Relaxed surfaces of BaGeN2 (Pbca)

Miller indices refer to the conventional cell with roughly a = 5.6 Å, b = 11.2 Å, c = 16.7 Å. A slab's termination, or an adsorbate's site, needn't be the most stable one. Unless it was free, the lattice is the bulk crystal's, which may come from another functional.

A (010) slab (16 Ba, 16 Ge and 32 N atoms), relaxed in r2SCAN with the first 28 atoms held:
64
Lattice="5.5294 0 0 0 16.4556 0 0 0 26.0199" pbc="T T F"
N 3.113 3.599 11.313
N 0.348 4.629 11.313
Ba 4.18 9.312 11.368
Ba 1.416 15.372 11.368
Ge 1.415 11.32 11.495
Ge 4.18 13.363 11.495
Ge 1.349 3.093 11.689
Ge 4.114 5.135 11.689
Ba 4.114 1.084 11.816
Ba 1.349 7.144 11.816
N 5.181 11.827 11.871
N 2.416 12.856 11.871
N 1.786 9.823 12.57
N 4.551 14.86 12.57
N 0.958 2.582 13.45
N 3.723 5.646 13.45
N 4.874 8.626 13.898
N 2.109 16.057 13.898
Ge 1.074 9.262 14.231
Ba 3.674 11.285 14.181
Ba 0.91 13.398 14.181
Ge 3.838 15.421 14.231
Ge 1.074 1.035 14.504
Ge 3.838 7.193 14.504
Ba 3.674 3.057 14.553
Ba 0.91 5.17 14.553
N 4.874 0.399 14.837
N 2.109 7.829 14.837
N 1.799 2.629 8.045
N 4.563 5.599 8.045
N 3.453 8.692 8.5
N 0.688 15.991 8.5
Ba 4.474 3.044 8.578
Ba 1.71 5.184 8.578
Ba 4.672 10.972 8.615
Ba 1.907 13.711 8.615
Ge 1.645 1.158 9.005
Ge 4.41 7.07 9.005
Ge 1.831 9.148 9.013
Ge 4.595 15.536 9.013
N 3.186 0.027 9.425
N 0.421 8.201 9.425
N 1.804 10.929 9.577
N 4.568 13.754 9.577
N 0.992 1.495 10.737
N 3.757 6.732 10.737
N 1.052 10.841 15.148
N 3.817 13.842 15.148
N 1.811 1.647 16.201
N 4.576 6.58 16.201
N 5.084 3.57 16.881
N 2.319 4.658 16.881
Ge 1.124 11.185 16.971
Ge 3.889 13.499 16.971
Ge 1.311 3.146 17.067
Ge 4.076 5.081 17.067
Ba 4.161 0.725 17.327
Ba 1.396 7.503 17.327
N 2.55 12.291 17.415
N 5.315 12.392 17.415
N 1.115 9.813 18.183
N 3.879 14.871 18.183
Ba 3.954 10.522 18.654
Ba 1.189 14.162 18.654

A (021) slab (32 Ba, 32 Ge and 64 N atoms), relaxed in r2SCAN with the first 54 atoms held:
128
Lattice="5.5294 0 0 0 34.7326 0 0 0 26.7561" pbc="T T F"
N 0.348 7.844 11.281
N 2.416 25.21 11.281
Ge 4.114 8.444 11.476
Ge 4.18 25.811 11.476
N 0.978 4.747 11.588
N 3.113 6.869 11.61
N 1.786 22.113 11.588
N 5.181 24.235 11.61
Ba 3.674 15.068 11.871
Ba 4.62 32.434 11.871
N 4.571 0.507 12.09
Ge 1.349 6.509 12.129
N 3.723 17.874 12.09
Ge 1.415 23.875 12.129
N 4.874 12.458 12.453
N 3.421 29.824 12.453
Ge 1.074 13.167 12.565
Ge 1.691 30.533 12.565
Ba 4.114 4.646 12.891
Ba 4.18 22.012 12.891
N 3.723 9.491 12.981
N 4.571 26.857 12.981
N 0.958 14.97 13.069
N 1.806 32.336 13.069
Ba 1.416 2.449 13.159
Ba 1.349 19.815 13.159
Ge 3.838 11.294 13.485
Ge 4.456 28.66 13.485
N 2.109 12.003 13.597
N 0.656 29.369 13.597
Ge 4.18 0.586 13.921
Ge 4.114 17.952 13.921
N 0.958 6.587 13.96
N 1.806 23.954 13.96
Ba 0.91 9.393 14.178
Ba 1.855 26.759 14.178
N 2.416 0.226 14.439
N 0.348 17.592 14.439
N 4.551 2.348 14.461
N 3.743 19.714 14.461
Ge 1.349 16.017 14.574
Ge 1.415 33.383 14.574
N 3.113 16.617 14.768
N 5.181 33.983 14.768
Ba 3.674 7.391 14.854
Ba 4.62 24.757 14.854
Ba 4.114 14.073 15.096
Ba 4.18 31.439 15.096
N 4.551 11.293 15.238
N 3.743 28.659 15.238
N 2.109 3.906 15.337
N 0.656 21.273 15.337
Ge 1.074 5.458 15.453
Ge 1.691 22.824 15.453
Ba 1.356 1.216 7.991
Ba 1.408 18.583 7.991
N 1.908 4.76 8.694
N 0.857 22.126 8.694
Ge 4.031 16.316 8.999
Ge 4.263 33.683 8.999
N 3.718 0.676 9.11
Ba 1.95 7.44 9.135
N 4.576 18.042 9.11
Ba 0.814 24.806 9.135
Ge 1.336 14.33 9.189
N 2.267 16.064 9.196
Ge 1.429 31.696 9.189
N 0.498 33.431 9.196
Ba 4.611 4.935 9.322
Ba 3.683 22.302 9.322
N 5.084 14.975 9.548
N 3.21 32.341 9.548
Ba 4.217 12.206 9.755
Ba 4.077 29.572 9.755
N 3.684 9.487 9.969
N 4.61 26.853 9.969
N 0.652 2.205 10.127
N 2.113 19.571 10.127
Ge 1.772 3.76 10.219
Ge 0.993 21.126 10.219
Ge 4.469 1.674 10.609
Ge 3.825 19.04 10.609
N 1.749 13.22 10.722
N 1.015 30.587 10.722
N 3.39 3.117 10.878
N 4.904 20.483 10.878
Ba 1.485 10.362 11.099
Ba 1.279 27.729 11.099
Ba 0.911 17.108 11.32
Ba 1.854 34.475 11.32
N 4.822 5.039 15.747
N 3.472 22.405 15.747
Ge 3.85 3.397 15.815
Ge 4.444 20.763 15.815
N 0.924 14.903 15.997
N 1.841 32.269 15.997
N 2.441 9.49 16.511
N 0.324 26.856 16.511
Ge 4.162 10.234 16.737
Ge 4.132 27.601 16.737
N 5.139 8.619 16.826
Ba 1.501 12.048 16.789
N 3.155 25.985 16.826
Ba 1.263 29.414 16.789
Ba 1.061 1.931 16.946
N 1.809 6.476 16.936
Ba 1.704 19.297 16.946
N 0.956 23.842 16.936
Ge 1.322 8.215 17.097
Ge 1.443 25.582 17.097
Ba 4.396 16.966 17.383
Ba 3.898 34.333 17.383
N 3.907 2.717 17.511
N 4.387 20.084 17.511
N 3.271 14.317 17.659
N 5.023 31.684 17.659
Ge 1.557 15.051 17.777
Ge 1.208 32.417 17.777
N 1.567 16.849 18.018
N 1.198 34.215 18.018
Ba 4.058 5.459 18.121
N 4.405 11.43 18.091
Ba 4.236 22.825 18.121
N 3.889 28.797 18.091
Ge 4.471 13.195 18.361
Ge 3.823 30.561 18.361
N 0.582 13.777 18.694
N 2.183 31.143 18.694
